Relaxed point defects in Ga3P6N13 (R3m)

Each is one defect in a periodic cell, named by the atoms that it adds and removes. Nearby atoms may have rearranged, and its site needn't be the most stable one. Unless it was free, the lattice is the bulk crystal's, which may come from another functional.

Hf in place of one Ga atom (Ga11HfN52P24, charge +1), loosely relaxed in r2SCAN:
88
Lattice="11.2016 0 0 5.6008 -9.7008 0 5.6008 -3.2336 -9.2877" pbc="T T T"
N 15.257 -12.276 -8.805
N 18.35 -12.281 -8.803
N 13.793 -9.745 -8.801
N 19.812 -9.738 -8.803
N 15.34 -7.059 -8.803
N 18.268 -7.059 -8.807
N 11.202 -9.507 -8.67
N 8.529 -4.917 -8.659
N 13.848 -4.934 -8.675
N 9.723 -7.305 -8.434
N 12.683 -7.314 -8.421
N 11.195 -4.757 -8.433
P 12.602 -8.851 -8.111
P 9.802 -8.843 -8.12
P 8.433 -6.469 -8.128
P 13.972 -6.474 -8.111
P 9.826 -4.055 -8.129
P 12.569 -4.059 -8.121
Ga 15.18 -10.631 -7.716
Ga 18.438 -10.64 -7.707
Ga 16.802 -7.812 -7.717
N 16.808 -9.69 -7.475
N 9.652 -9.039 -6.489
N 12.753 -9.045 -6.478
N 8.206 -6.483 -6.493
N 14.214 -6.513 -6.478
N 9.722 -3.848 -6.495
N 12.665 -3.829 -6.492
N 13.84 -11.408 -6.382
N 19.756 -11.399 -6.364
N 16.808 -6.264 -6.38
N 11.204 -11.222 -6.115
N 15.328 -4.082 -6.117
P 9.83 -10.522 -5.812
P 12.572 -10.522 -5.798
P 6.999 -5.678 -5.779
P 15.403 -5.616 -5.798
P 8.423 -3.207 -5.779
P 14.036 -3.241 -5.81
N 7.085 -4.081 -5.733
Ga 9.577 -7.412 -5.381
Ga 12.831 -7.402 -5.38
Ga 11.214 -4.568 -5.382
N 11.199 -6.452 -5.151
N 9.743 -10.289 -4.184
N 12.688 -10.323 -4.162
N 7.118 -5.959 -4.177
N 15.29 -5.815 -4.161
N 13.797 -3.281 -4.181
N 8.728 -3.179 -4.176
N 8.254 -8.201 -4.026
N 14.132 -8.152 -4.022
N 11.237 -3.029 -4.023
N 18.297 -10.555 -3.778
N 15.365 -10.489 -3.758
N 16.774 -8.053 -3.754
P 8.39 -9.731 -3.469
P 14.04 -9.697 -3.462
P 15.424 -7.3 -3.462
P 12.635 -2.388 -3.47
P 6.956 -7.397 -3.448
P 9.888 -2.313 -3.448
Hf 7.208 -4.149 -3.197
Ga 3.893 -4.175 -3.052
Ga 5.566 -1.266 -3.053
N 5.485 -3.155 -2.796
N 8.627 -9.762 -1.839
N 13.795 -9.745 -1.834
N 7.06 -7.066 -1.835
N 15.339 -7.058 -1.835
N 9.667 -2.564 -1.832
N 12.779 -2.58 -1.84
N 11.206 -9.505 -1.702
N 8.582 -4.945 -1.694
N 13.847 -4.938 -1.706
N 9.724 -7.322 -1.463
N 12.681 -7.314 -1.454
N 11.212 -4.748 -1.462
P 9.805 -8.857 -1.146
P 12.608 -8.85 -1.144
P 8.439 -6.49 -1.139
P 13.972 -6.479 -1.143
P 12.583 -4.052 -1.148
P 9.849 -4.049 -1.139
Ga 5.592 -7.8 -0.713
Ga 1.631 -0.933 -0.747
Ga 9.567 -0.926 -0.712
N 16.806 -9.688 -0.493

Hf in place of one Ga atom (Ga11HfN52P24, charge -1), loosely relaxed in r2SCAN:
88
Lattice="11.2016 0 0 5.6008 -9.7008 0 5.6008 -3.2336 -9.2877" pbc="T T T"
N 15.234 -12.292 -8.804
N 18.357 -12.296 -8.811
N 13.768 -9.799 -8.816
N 19.818 -9.779 -8.815
N 15.357 -7.059 -8.814
N 18.271 -7.087 -8.824
N 11.189 -9.549 -8.705
N 8.552 -4.956 -8.701
N 13.842 -4.95 -8.707
N 12.684 -7.356 -8.521
N 9.727 -7.346 -8.443
N 11.192 -4.762 -8.431
P 12.585 -8.881 -8.154
P 13.959 -6.498 -8.171
P 9.799 -8.883 -8.131
P 8.436 -6.501 -8.145
P 9.819 -4.074 -8.127
P 12.571 -4.077 -8.134
Ga 15.15 -10.668 -7.686
Ga 18.442 -10.671 -7.707
Ga 16.805 -7.833 -7.722
N 16.796 -9.724 -7.487
N 14.175 -6.551 -6.552
N 9.646 -9.074 -6.499
N 12.734 -9.059 -6.535
N 8.184 -6.538 -6.524
N 9.72 -3.856 -6.499
N 12.662 -3.858 -6.503
N 13.837 -11.428 -6.351
N 16.782 -6.317 -6.406
N 19.751 -11.433 -6.348
N 11.195 -11.239 -6.114
N 7.062 -4.111 -6.132
N 15.305 -4.134 -6.13
P 9.82 -10.55 -5.801
P 12.567 -10.527 -5.821
P 6.978 -5.658 -5.837
P 15.369 -5.68 -5.837
P 8.356 -3.282 -5.783
P 14.026 -3.287 -5.783
Ga 9.551 -7.426 -5.404
Ga 12.84 -7.438 -5.4
Ga 11.194 -4.594 -5.398
N 11.195 -6.492 -5.182
N 15.154 -5.928 -4.259
N 9.734 -10.303 -4.171
N 12.649 -10.221 -4.231
N 7.128 -5.874 -4.248
N 8.594 -3.348 -4.168
N 13.794 -3.334 -4.167
N 14.153 -8.218 -4.07
N 8.239 -8.197 -4.039
N 11.196 -3.087 -4.048
N 15.288 -10.604 -3.797
N 18.287 -10.593 -3.784
N 16.795 -8.034 -3.769
P 8.361 -9.736 -3.476
P 14.015 -9.739 -3.499
P 6.96 -7.301 -3.526
P 15.407 -7.331 -3.52
P 9.778 -2.444 -3.493
P 12.612 -2.441 -3.49
Ga 4.124 -4.308 -2.998
Ga 5.63 -1.112 -3.031
Hf 6.939 -4.16 -2.764
N 6.333 -2.516 -2.215
N 13.784 -9.72 -1.865
N 15.317 -7.088 -1.88
N 7.037 -6.97 -1.885
N 9.692 -2.609 -1.854
N 12.748 -2.612 -1.854
N 8.604 -9.743 -1.843
N 11.186 -9.415 -1.691
N 13.833 -4.972 -1.709
N 8.606 -4.954 -1.646
N 9.7 -7.319 -1.472
N 12.671 -7.309 -1.454
N 11.216 -4.793 -1.457
P 13.968 -6.487 -1.163
P 12.59 -4.091 -1.166
P 9.787 -8.842 -1.139
P 12.599 -8.839 -1.148
P 8.434 -6.481 -1.148
P 9.868 -4.069 -1.143
Ga 5.587 -7.821 -0.8
Ga 1.626 -0.973 -0.766
Ga 9.54 -0.958 -0.792
N 16.794 -9.712 -0.561

Hf in place of one Ga atom (Ga11HfN52P24, atomic moments summing to 0.6 μB), loosely relaxed in r2SCAN:
88
Lattice="11.2016 0 0 5.6008 -9.7008 0 5.6008 -3.2336 -9.2877" pbc="T T T"
N 15.277 -12.294 -8.809
N 18.366 -12.283 -8.808
N 13.785 -9.805 -8.779
N 19.822 -9.747 -8.804
N 18.274 -7.056 -8.795
N 15.383 -7.038 -8.786
N 11.207 -9.521 -8.684
N 8.57 -4.939 -8.691
N 13.863 -4.939 -8.682
N 12.723 -7.337 -8.471
N 9.73 -7.316 -8.426
N 11.224 -4.77 -8.447
P 9.813 -8.853 -8.119
P 12.61 -8.872 -8.121
P 8.442 -6.473 -8.112
P 13.996 -6.478 -8.115
P 9.852 -4.072 -8.137
P 12.588 -4.061 -8.125
Ga 15.189 -10.655 -7.69
Ga 18.451 -10.644 -7.702
Ga 16.826 -7.802 -7.667
N 16.817 -9.697 -7.472
N 9.661 -9.041 -6.491
N 12.753 -9.038 -6.493
N 8.196 -6.501 -6.482
N 14.216 -6.51 -6.488
N 9.758 -3.836 -6.517
N 12.67 -3.829 -6.497
N 13.859 -11.398 -6.364
N 19.761 -11.395 -6.351
N 16.808 -6.28 -6.329
N 11.207 -11.215 -6.096
N 7.09 -4.075 -6.149
N 15.321 -4.079 -6.097
P 9.834 -10.512 -5.793
P 12.584 -10.517 -5.799
P 7.008 -5.603 -5.781
P 15.404 -5.616 -5.785
P 8.389 -3.249 -5.837
P 14.029 -3.237 -5.798
Ga 9.571 -7.402 -5.385
Ga 12.844 -7.408 -5.38
Ga 11.207 -4.572 -5.39
N 11.21 -6.46 -5.163
N 9.74 -10.26 -4.173
N 12.671 -10.273 -4.179
N 15.223 -5.807 -4.162
N 8.657 -3.298 -4.235
N 13.76 -3.275 -4.178
N 7.148 -5.748 -4.146
N 14.167 -8.169 -4.037
N 8.252 -8.137 -4.028
N 11.205 -3.048 -4.026
N 15.327 -10.559 -3.76
N 18.286 -10.534 -3.781
N 16.814 -7.951 -3.779
P 8.373 -9.687 -3.478
P 14.036 -9.708 -3.476
P 15.431 -7.277 -3.473
P 6.983 -7.242 -3.47
P 9.797 -2.403 -3.506
P 12.597 -2.371 -3.476
Ga 3.859 -4.186 -3.035
Ga 5.587 -1.309 -3.044
Hf 7.189 -3.948 -2.788
N 5.359 -3.152 -2.672
N 9.532 -2.649 -1.868
N 8.625 -9.746 -1.847
N 13.803 -9.735 -1.844
N 7.085 -7.081 -1.828
N 15.337 -7.058 -1.841
N 12.742 -2.576 -1.842
N 11.219 -9.523 -1.703
N 13.836 -4.941 -1.688
N 8.616 -5.006 -1.596
N 12.682 -7.318 -1.456
N 11.226 -4.753 -1.458
N 9.753 -7.341 -1.446
P 9.824 -8.876 -1.147
P 12.61 -8.855 -1.148
P 8.456 -6.538 -1.109
P 13.97 -6.481 -1.142
P 9.859 -4.093 -1.113
P 12.586 -4.047 -1.135
Ga 5.598 -7.82 -0.752
Ga 9.564 -0.961 -0.761
Ga 1.651 -0.94 -0.746
N 16.802 -9.716 -0.538

Hf in place of one Ga atom (Ga11HfN52P24, charge +1), relaxed in HSE06:
88
Lattice="11.2016 0 0 5.6008 -9.7008 0 5.6008 -3.2336 -9.2877" pbc="T T T"
N 15.255 -12.278 -8.806
N 18.349 -12.281 -8.805
N 13.788 -9.742 -8.804
N 19.817 -9.737 -8.805
N 15.338 -7.057 -8.805
N 18.269 -7.057 -8.808
N 11.203 -9.511 -8.669
N 8.532 -4.916 -8.659
N 13.847 -4.933 -8.672
N 9.716 -7.31 -8.425
N 12.69 -7.318 -8.416
N 11.196 -4.747 -8.423
P 12.599 -8.853 -8.109
P 9.805 -8.846 -8.118
P 8.431 -6.467 -8.127
P 13.975 -6.472 -8.11
P 9.824 -4.054 -8.126
P 12.572 -4.055 -8.119
Ga 15.18 -10.628 -7.726
Ga 18.438 -10.637 -7.713
Ga 16.802 -7.818 -7.727
N 16.806 -9.694 -7.48
N 9.653 -9.041 -6.49
N 12.754 -9.047 -6.479
N 8.202 -6.483 -6.494
N 14.22 -6.51 -6.48
N 9.721 -3.847 -6.494
N 12.665 -3.826 -6.491
N 13.84 -11.407 -6.377
N 19.757 -11.398 -6.359
N 16.807 -6.268 -6.377
N 11.204 -11.214 -6.104
N 15.321 -4.084 -6.107
P 9.829 -10.52 -5.808
P 12.574 -10.52 -5.794
P 6.996 -5.677 -5.779
P 15.406 -5.617 -5.795
P 8.422 -3.206 -5.778
P 14.034 -3.238 -5.809
N 7.091 -4.085 -5.732
Ga 9.579 -7.411 -5.39
Ga 12.834 -7.401 -5.386
Ga 11.215 -4.576 -5.39
N 11.2 -6.457 -5.155
N 9.742 -10.29 -4.182
N 12.689 -10.323 -4.16
N 7.12 -5.957 -4.178
N 15.293 -5.815 -4.16
N 13.792 -3.279 -4.182
N 8.728 -3.178 -4.175
N 8.254 -8.198 -4.023
N 14.134 -8.152 -4.018
N 11.236 -3.034 -4.023
N 18.303 -10.558 -3.772
N 15.357 -10.494 -3.748
N 16.774 -8.041 -3.745
P 8.391 -9.727 -3.469
P 14.037 -9.694 -3.459
P 15.421 -7.296 -3.459
P 12.63 -2.389 -3.47
P 6.959 -7.393 -3.445
P 9.891 -2.318 -3.445
Hf 7.215 -4.156 -3.214
Ga 3.895 -4.169 -3.056
Ga 5.565 -1.276 -3.056
N 5.51 -3.173 -2.82
N 8.632 -9.76 -1.842
N 13.789 -9.742 -1.834
N 7.06 -7.058 -1.835
N 15.337 -7.057 -1.835
N 9.656 -2.568 -1.833
N 12.778 -2.582 -1.842
N 11.205 -9.51 -1.701
N 8.578 -4.942 -1.696
N 13.847 -4.937 -1.703
N 9.715 -7.325 -1.456
N 11.211 -4.74 -1.455
N 12.686 -7.316 -1.446
P 9.807 -8.858 -1.145
P 12.604 -8.85 -1.142
P 8.437 -6.485 -1.139
P 13.974 -6.477 -1.143
P 12.584 -4.05 -1.146
P 9.844 -4.049 -1.139
Ga 1.63 -0.933 -0.757
Ga 5.592 -7.807 -0.723
Ga 9.566 -0.925 -0.722
N 16.806 -9.693 -0.5

Hf in place of one Ga atom (Ga11HfN52P24, atomic moments summing to 0.6 μB), loosely relaxed in HSE06:
88
Lattice="11.2016 0 0 5.6008 -9.7008 0 5.6008 -3.2336 -9.2877" pbc="T T T"
N 15.274 -12.296 -8.809
N 18.366 -12.285 -8.807
N 13.786 -9.807 -8.776
N 19.821 -9.746 -8.804
N 18.276 -7.052 -8.798
N 15.382 -7.036 -8.783
N 11.207 -9.521 -8.678
N 8.57 -4.939 -8.689
N 13.864 -4.94 -8.679
N 12.729 -7.342 -8.459
N 9.723 -7.32 -8.418
N 11.225 -4.763 -8.44
P 9.812 -8.856 -8.118
P 12.612 -8.876 -8.119
P 8.44 -6.47 -8.11
P 13.998 -6.478 -8.112
P 9.849 -4.072 -8.136
P 12.59 -4.061 -8.123
Ga 15.192 -10.656 -7.695
Ga 18.446 -10.642 -7.708
Ga 16.828 -7.804 -7.675
N 16.816 -9.696 -7.467
N 9.658 -9.041 -6.492
N 12.754 -9.043 -6.492
N 8.198 -6.502 -6.483
N 14.218 -6.511 -6.487
N 9.757 -3.836 -6.518
N 12.672 -3.826 -6.499
N 13.859 -11.397 -6.36
N 19.758 -11.395 -6.35
N 16.808 -6.281 -6.327
N 11.205 -11.208 -6.092
N 7.095 -4.079 -6.144
N 15.315 -4.083 -6.09
P 9.83 -10.511 -5.797
P 12.585 -10.519 -5.798
P 7.01 -5.606 -5.784
P 15.405 -5.619 -5.785
P 8.39 -3.25 -5.839
P 14.028 -3.236 -5.798
Ga 9.575 -7.399 -5.391
Ga 12.842 -7.408 -5.385
Ga 11.207 -4.575 -5.398
N 11.212 -6.459 -5.158
N 9.726 -10.253 -4.18
N 12.671 -10.274 -4.178
N 7.154 -5.759 -4.155
N 15.225 -5.809 -4.163
N 8.663 -3.299 -4.239
N 13.757 -3.27 -4.18
N 14.167 -8.169 -4.033
N 8.252 -8.135 -4.029
N 11.204 -3.049 -4.024
N 15.318 -10.562 -3.754
N 18.288 -10.537 -3.772
N 16.814 -7.945 -3.771
P 8.367 -9.68 -3.474
P 14.032 -9.707 -3.473
P 15.429 -7.277 -3.47
P 6.985 -7.243 -3.467
P 9.797 -2.405 -3.502
P 12.593 -2.373 -3.473
Ga 5.569 -1.289 -3.06
Ga 3.862 -4.18 -3.046
Hf 7.205 -3.977 -2.809
N 5.375 -3.141 -2.717
N 9.536 -2.65 -1.867
N 8.622 -9.746 -1.846
N 13.799 -9.737 -1.844
N 7.088 -7.08 -1.827
N 15.335 -7.058 -1.841
N 12.745 -2.576 -1.843
N 11.218 -9.52 -1.698
N 13.839 -4.94 -1.688
N 8.622 -5.009 -1.593
N 9.747 -7.346 -1.437
N 12.69 -7.321 -1.447
N 11.228 -4.745 -1.449
P 9.82 -8.879 -1.144
P 12.611 -8.856 -1.145
P 8.454 -6.539 -1.105
P 13.974 -6.479 -1.14
P 9.858 -4.089 -1.109
P 12.589 -4.044 -1.135
Ga 5.601 -7.82 -0.76
Ga 9.567 -0.959 -0.768
Ga 1.645 -0.938 -0.748
N 16.8 -9.713 -0.532

Hf in place of one Ga atom (Ga11HfN52P24, charge -1), loosely relaxed in HSE06:
88
Lattice="11.2016 0 0 5.6008 -9.7008 0 5.6008 -3.2336 -9.2877" pbc="T T T"
N 15.231 -12.294 -8.805
N 18.36 -12.297 -8.81
N 13.766 -9.798 -8.814
N 19.82 -9.779 -8.813
N 15.353 -7.058 -8.815
N 18.27 -7.083 -8.825
N 11.19 -9.547 -8.701
N 8.551 -4.955 -8.699
N 13.842 -4.949 -8.704
N 12.689 -7.358 -8.513
N 9.718 -7.349 -8.436
N 11.192 -4.752 -8.425
P 12.586 -8.881 -8.153
P 13.96 -6.496 -8.169
P 9.8 -8.885 -8.129
P 8.433 -6.499 -8.144
P 9.815 -4.073 -8.127
P 12.574 -4.076 -8.132
Ga 15.155 -10.666 -7.696
Ga 18.44 -10.666 -7.71
Ga 16.804 -7.831 -7.73
N 16.797 -9.721 -7.486
N 14.178 -6.551 -6.553
N 9.646 -9.076 -6.499
N 12.737 -9.059 -6.536
N 8.182 -6.537 -6.525
N 9.717 -3.856 -6.501
N 12.664 -3.854 -6.503
N 13.839 -11.427 -6.35
N 16.781 -6.318 -6.404
N 19.752 -11.434 -6.345
N 11.198 -11.23 -6.11
N 7.068 -4.115 -6.124
N 15.301 -4.137 -6.123
P 9.82 -10.55 -5.801
P 12.572 -10.525 -5.822
P 6.978 -5.66 -5.836
P 15.37 -5.681 -5.837
P 8.357 -3.281 -5.783
P 14.026 -3.286 -5.781
Ga 9.552 -7.424 -5.413
Ga 12.838 -7.434 -5.407
Ga 11.194 -4.595 -5.408
N 11.194 -6.491 -5.182
N 15.152 -5.934 -4.262
N 9.731 -10.303 -4.173
N 12.655 -10.213 -4.235
N 7.131 -5.883 -4.25
N 8.603 -3.349 -4.173
N 13.789 -3.335 -4.168
N 14.154 -8.216 -4.067
N 8.239 -8.199 -4.038
N 11.196 -3.088 -4.047
N 15.284 -10.608 -3.786
N 18.294 -10.598 -3.778
N 16.795 -8.03 -3.762
P 8.362 -9.736 -3.476
P 14.017 -9.736 -3.496
P 6.962 -7.305 -3.521
P 15.407 -7.331 -3.516
P 9.779 -2.447 -3.492
P 12.611 -2.444 -3.489
Ga 4.12 -4.314 -3.001
Ga 5.633 -1.093 -3.04
Hf 6.944 -4.162 -2.779
N 6.326 -2.523 -2.261
N 13.782 -9.72 -1.864
N 15.316 -7.085 -1.879
N 7.041 -6.98 -1.883
N 9.689 -2.613 -1.855
N 12.745 -2.615 -1.855
N 8.608 -9.746 -1.846
N 11.188 -9.408 -1.687
N 13.829 -4.973 -1.704
N 8.605 -4.958 -1.644
N 9.694 -7.323 -1.464
N 11.215 -4.786 -1.452
N 12.677 -7.31 -1.443
P 13.971 -6.486 -1.158
P 12.588 -4.09 -1.163
P 9.784 -8.844 -1.138
P 12.603 -8.839 -1.144
P 8.429 -6.482 -1.144
P 9.864 -4.07 -1.142
Ga 5.585 -7.825 -0.805
Ga 1.622 -0.971 -0.777
Ga 9.543 -0.961 -0.798
N 16.792 -9.713 -0.558
